Relaxed structures: YAs on AlP(110)

The contact is strained to fit the semiconductor's face, in one or more orientations, and the learned potential PET-MAD chose the terminations. DFT then relaxed each cell, with the semiconductor's middle held.

A periodic cell with two interfaces (Al22As11P26Y14), relaxed in r2SCAN:
73
Lattice="3.8692 5.4719 0 -3.8692 5.4719 0 1.9194 -0.0147 37.0945" pbc="T T T"
Al -1.935 2.736 0
Al 1.935 2.736 0
P 0 4.104 0
P 0 9.576 0
Al 0 5.472 1.935
Al 3.869 5.472 1.935
P -1.935 6.84 1.935
P 1.935 6.84 1.935
Al 1.935 2.736 3.869
P 0 4.104 3.869
Al 1.935 8.208 3.869
P 0 9.576 3.869
Al -0.002 5.471 5.808
Al 3.866 5.472 5.807
P -1.937 6.84 5.806
P 1.932 6.843 5.811
P -0.002 4.09 7.734
P -0.007 9.562 7.733
Al 1.931 2.729 7.751
Al 1.931 8.205 7.76
Al 0.002 5.527 9.61
Al 3.857 5.527 9.609
P -1.94 6.851 9.682
P 1.93 6.89 9.723
P -0.003 4.298 11.703
P -0.009 9.766 11.7
Y 1.931 2.112 12.351
Y 1.93 7.719 12.396
P 1.93 4.915 12.549
As 0.009 1.976 14.486
As -0.017 7.448 14.487
Y 0.057 4.722 14.664
Y 3.804 4.722 14.663
Y 1.93 1.965 16.72
As -1.939 4.709 16.675
As 1.931 4.713 16.714
Y 1.931 7.462 16.714
As -0.004 1.976 18.81
As -0.003 7.448 18.809
Y -0.004 4.713 18.862
Y 3.865 4.713 18.862
Y 1.931 1.98 20.966
As -1.938 4.713 20.959
As 1.931 4.713 20.969
Y 1.931 7.448 20.965
As -0.009 1.981 23.087
Y -0.015 4.722 23.13
Y 3.876 4.722 23.13
As 0.001 7.452 23.087
Y 1.93 1.971 25.178
P -1.938 4.7 25.167
As 1.931 4.684 25.199
Y 1.93 7.508 25.206
Al -1.94 5.394 27.434
P -0.013 6.878 27.369
P 3.87 6.878 27.369
Al 1.929 5.441 27.504
Al -0.004 2.702 29.328
Al -0.013 8.174 29.328
P 1.926 4.068 29.392
P 1.926 9.534 29.362
Al -1.946 5.459 31.288
Al 1.923 5.467 31.303
P -0.013 6.829 31.284
P 3.859 6.83 31.284
Al -0.015 2.721 33.225
P 1.919 4.089 33.225
Al -0.015 8.193 33.225
P 1.919 9.561 33.225
Al -1.95 5.457 35.16
Al 1.919 5.457 35.16
P -0.015 6.825 35.16
P 3.854 6.825 35.16

A periodic cell with two interfaces (Al68As29P70Y31), relaxed in r2SCAN:
198
Lattice="-7.7385 5.4719 0 -3.8692 -10.9438 0 -1.2241 4.6467 41.4931" pbc="T T T"
Al -5.804 -8.208 0
P -7.738 -6.84 0
P -3.869 -6.84 0
Al -9.673 -2.736 0
Al -5.804 -2.736 0
Al -1.935 -2.736 0
P -7.738 -1.368 0
P -3.869 -1.368 0
Al -5.804 2.736 0
P -7.738 4.104 0
Al -7.738 -5.472 1.935
Al -3.869 -5.472 1.935
P -9.673 -4.104 1.935
P -5.804 -4.104 1.935
P -1.935 -4.104 1.935
Al -7.738 0 1.935
Al -3.869 0 1.935
P -5.804 1.368 1.935
P -1.935 1.368 1.935
Al -7.738 5.472 1.935
Al -5.804 -8.208 3.869
P -7.738 -6.84 3.869
P -3.869 -6.84 3.869
Al -9.673 -2.736 3.869
Al -5.804 -2.736 3.869
Al -1.935 -2.736 3.869
P -7.738 -1.368 3.869
P -3.869 -1.368 3.869
Al -5.804 2.736 3.869
P -7.738 4.104 3.869
Al -7.75 -5.463 5.784
Al -3.872 -5.469 5.806
P -5.807 -4.094 5.789
P -1.938 -4.1 5.827
Al -7.758 -0.012 5.821
Al -3.849 0.012 5.782
P -5.812 1.348 5.79
P -1.925 1.376 5.815
Al -7.742 5.457 5.832
P -9.685 -4.096 5.851
P -7.744 -6.846 7.681
P -3.864 -6.842 7.722
Al -5.793 -2.662 7.68
P -3.822 -1.35 7.702
Al -5.811 2.746 7.701
Al -5.785 -8.224 7.78
Al -1.954 -2.798 7.817
P -7.775 -1.371 7.767
P -7.761 4.076 7.794
Al -9.702 -2.78 7.869
Al -7.864 -5.333 9.508
P -5.826 -4.127 9.499
Al -3.85 0.061 9.594
P -5.832 1.314 9.585
Al -7.78 -0.04 9.736
Al -7.609 5.518 9.68
Al -4.022 -5.666 9.778
P -9.752 1.276 9.82
P -1.834 1.391 9.807
P -9.703 -3.955 9.938
Al -5.326 -7.555 11.207
P -7.577 -6.782 11.254
Al -5.811 -2.884 11.428
P -3.93 -1.286 11.472
Al -5.376 2.605 11.459
Al -2.002 -2.573 11.559
P -7.761 -1.504 11.613
P -7.439 3.979 11.654
Y -9.389 -3.273 13.218
As -4.611 -7.944 13.588
As -6.357 -4.093 13.602
As -8.447 -0.468 13.607
P -6.819 5.044 13.551
Y -1.893 0.277 13.678
As -4.743 1.506 13.662
Y -3.64 -5.202 13.843
Y -7.364 -6.83 13.896
Y -5.534 -1.267 13.877
As -2.594 -2.583 13.964
Y -7.538 2.267 14.006
As -9.447 -3.323 16.386
Y -4.598 -7.883 16.625
As -3.628 -5.162 16.616
Y -6.534 -4.148 16.617
As -1.744 0.36 16.551
Y -4.615 1.34 16.648
Y -6.582 4.936 16.617
Y -2.672 -2.388 16.733
As -5.559 -1.421 16.656
Y -8.453 -0.629 16.663
As -7.501 2.176 16.727
As -3.637 4.067 16.667
As -4.598 -7.85 19.513
Y -3.642 -5.115 19.516
As -6.552 -4.196 19.499
Y -9.46 -3.308 19.473
As -2.669 -2.368 19.545
Y -5.574 -1.461 19.517
As -8.497 -0.576 19.503
Y -1.699 0.375 19.54
As -4.595 1.275 19.472
Y -3.636 4.019 19.526
As -6.548 4.92 19.485
Y -7.514 2.174 19.558
Y -6.574 -4.213 22.342
Y -4.593 1.254 22.286
Y -4.591 -7.817 22.418
As -3.656 -5.073 22.406
Y -2.633 -2.326 22.384
As -5.611 -1.487 22.373
Y -8.532 -0.587 22.376
As -7.532 2.148 22.404
As -3.609 4.005 22.391
Y -6.537 4.893 22.386
As -9.474 -3.318 22.451
As -1.638 0.408 22.501
As -4.641 1.259 25.032
Y -5.632 -1.432 25.112
Y -3.53 -4.947 25.239
As -2.595 -2.213 25.237
Y -7.482 2.125 25.247
Y -3.612 3.962 25.185
As -8.546 -0.669 25.329
As -6.352 4.724 25.291
Y -9.541 -3.354 25.386
As -4.644 -7.593 25.529
As -6.584 -4.13 25.56
Y -9.169 5.967 25.563
Al -4.954 0.803 27.335
P -7.016 -5.158 27.684
P -7.069 6.519 27.703
Al -5.47 4.908 27.833
Al -4.986 -6.468 27.864
Y -3.022 -1.928 27.946
Al -8.88 -0.53 27.863
P -7.156 1.037 27.934
P -2.805 0.757 28.042
P -10.959 0.591 28.085
Al -6.982 -3.593 29.726
P -8.868 -2.133 29.704
P -5.052 -2.26 29.805
P -5.116 3.419 29.759
Al -7.009 7.492 29.789
Al -3.143 2.017 29.929
P -1.213 3.356 29.927
Al -7.057 2.056 29.998
P -9.071 3.216 30.025
Al -10.954 1.73 30.229
P -7.04 -4.891 31.742
Al -5.082 -0.866 31.742
P -7.046 6.071 31.732
Al -8.861 -0.874 31.755
P -6.979 0.551 31.824
P -3.211 0.591 31.825
Al -9.008 4.704 31.812
Al -5.116 4.706 31.763
Al -5.136 -6.288 31.872
P -10.861 0.376 32.047
Al -7.008 -3.567 33.722
P -8.938 -2.212 33.722
P -5.074 -2.198 33.728
P -5.105 3.32 33.716
Al -7.028 7.383 33.708
Al -10.864 1.928 33.825
Al -7.023 1.926 33.753
Al -3.202 1.91 33.774
P -8.949 3.317 33.761
P -1.254 3.251 33.772
Al -5.097 -6.303 35.687
P -7.021 -4.926 35.675
Al -8.95 -0.836 35.669
Al -5.097 -0.836 35.675
P -10.89 0.527 35.723
P -7.024 0.547 35.685
P -3.169 0.537 35.702
Al -8.954 4.66 35.696
Al -5.096 4.655 35.676
P -7.024 6.035 35.674
Al -7.028 -3.561 37.624
P -8.963 -2.193 37.624
P -5.093 -2.193 37.624
Al -10.897 1.911 37.624
Al -7.028 1.911 37.624
Al -3.159 1.911 37.624
P -8.963 3.279 37.624
P -5.093 3.279 37.624
Al -7.028 7.383 37.624
P -8.963 8.751 37.624
Al -5.093 -6.297 39.558
P -7.028 -4.929 39.558
Al -8.963 -0.825 39.558
Al -5.093 -0.825 39.558
P -10.897 0.543 39.558
P -7.028 0.543 39.558
P -3.159 0.543 39.558
Al -8.963 4.647 39.558
Al -5.093 4.647 39.558
P -7.028 6.015 39.558
